Relaxed structures from a DFT study of Si vacancy in NiSi2 (Fm-3m)

They can include metastable forms and reference structures, such as a clean host or a free molecule. Learned potentials proposed many of the starting structures, and made any amorphous part.

A periodic cell (Ni32Si63), relaxed in r2SCAN:
95
Lattice="-10.7722 0 0 0 0 -10.7722 0 -10.7722 0" pbc="T T T"
Si -9.428 -9.417 -9.416
Si -6.741 -9.418 -9.418
Si -4.037 -9.424 -9.423
Si -1.365 -9.444 -9.444
Si -6.742 -6.731 -9.416
Si -4.04 -6.733 -9.425
Si -1.337 -6.736 -9.416
Si -9.423 -4.05 -9.416
Si -6.715 -4.022 -9.443
Si -4.042 -4.042 -9.423
Si -1.339 -4.048 -9.417
Si -9.426 -1.347 -9.425
Si -6.735 -1.35 -9.423
Si -4.04 -1.347 -9.426
Si -1.344 -1.345 -9.423
Si -9.426 -6.733 -9.338
Ni -5.379 -8.082 -8.081
Ni -0.055 -8.135 -8.134
Ni -2.701 -5.385 -8.081
Ni -8.024 -5.332 -8.134
Ni -5.377 -2.685 -8.079
Ni -0.002 -2.687 -8.081
Ni -8.078 -0.007 -8.081
Ni -2.701 -0.009 -8.08
Si -6.742 -9.417 -6.73
Si -4.04 -9.426 -6.732
Si -1.337 -9.417 -6.735
Si -9.426 -9.339 -6.732
Si -6.82 -6.733 -6.732
Si -4.04 -6.733 -6.732
Si -1.259 -6.733 -6.732
Si -9.426 -4.128 -6.733
Si -6.742 -4.05 -6.735
Si -4.04 -4.041 -6.732
Si -1.337 -4.049 -6.73
Si -9.426 -1.347 -6.732
Si -6.734 -1.347 -6.732
Si -4.04 -1.347 -6.732
Si -1.346 -1.347 -6.732
Ni -2.7 -8.081 -5.384
Ni -5.379 -5.385 -5.384
Ni -8.078 -2.687 -5.385
Ni -2.702 -2.685 -5.385
Ni -5.378 -0.009 -5.385
Ni -0.002 -0.008 -5.384
Ni -8.024 -8.135 -5.331
Ni -0.055 -5.332 -5.331
Si -9.426 -6.733 -4.127
Si -9.423 -9.417 -4.049
Si -6.715 -9.444 -4.021
Si -4.042 -9.424 -4.042
Si -1.338 -9.418 -4.047
Si -6.742 -6.736 -4.049
Si -4.04 -6.733 -4.04
Si -1.337 -6.731 -4.049
Si -9.428 -4.049 -4.049
Si -6.741 -4.048 -4.047
Si -4.037 -4.043 -4.042
Si -1.365 -4.022 -4.021
Si -9.426 -1.347 -4.04
Si -6.735 -1.345 -4.042
Si -4.04 -1.347 -4.039
Si -1.344 -1.35 -4.041
Ni -5.378 -8.08 -2.684
Ni -0.002 -8.081 -2.686
Ni -8.078 -5.385 -2.686
Ni -2.702 -5.386 -2.684
Ni -5.386 -2.694 -2.693
Ni -0.001 -2.685 -2.684
Ni -8.078 -0.009 -2.684
Ni -2.693 0 -2.693
Si -9.426 -9.425 -1.347
Si -6.735 -9.424 -1.349
Si -4.04 -9.427 -1.346
Si -1.344 -9.424 -1.344
Si -9.426 -6.733 -1.346
Si -6.734 -6.733 -1.346
Si -4.04 -6.733 -1.346
Si -1.346 -6.733 -1.346
Si -9.426 -4.041 -1.346
Si -6.735 -4.042 -1.344
Si -4.04 -4.039 -1.346
Si -1.344 -4.043 -1.349
Si -9.426 -1.347 -1.346
Si -6.732 -1.347 -1.346
Si -4.04 -1.347 -1.346
Si -1.347 -1.347 -1.346
Ni -8.078 -8.081 -0.007
Ni -2.702 -8.08 -0.008
Ni -5.378 -5.386 -0.009
Ni -0.002 -5.385 -0.007
Ni -8.079 -2.685 -0.008
Ni -2.693 -2.694 0.001
Ni -5.386 0 0.001
Ni -0.001 -0.009 -0.009
